Relaxed crystal structures

PbSi2O5 (Pmn21), relaxed in PBE:
{"group": "Pmn2_1", "cell": {"a": 7.818, "b": 6.778, "c": 4.828}, "sites": [["Pb", "2a", 0.5, 0.4084, 0.232], ["Si", "4b", 0.1994, 0.1297, 0.0055], ["O", "4b", 0.3039, 0.0564, 0.2853], ["O", "2a", 0, 0.1694, 0.0952], ["O", "4b", 0.2925, 0.3264, 0.8986]]}

PbAl2O4 (Cm), relaxed in PBE:
{"group": "Cm", "cell": {"a": 9.354, "b": 5.544, "c": 5.157, "beta": 125.51}, "sites": [["Pb", "2a", 0.52, 0, 0.57], ["Al", "2a", 0.0336, 0, 0.0349], ["Al", "2a", 0.2792, 0, 0.7836], ["O", "2a", 0.2418, 0, 0.0842], ["O", "2a", 0.0745, 0, 0.4144], ["O", "4b", 0.914, 0.2598, 0.8157]]}

PbBe3O4 (P-62c), relaxed in PBE:
{"group": "P-62c", "cell": {"a": 4.637, "c": 9.118}, "sites": [["Pb", "2c", "1/3", "2/3", 0.25], ["Be", "2a", 0, 0, 0], ["Be", "4f", "1/3", "2/3", 0.5698], ["O", "2d", "2/3", "1/3", 0.25], ["O", "6g", 0.3338, 0, 0]]}
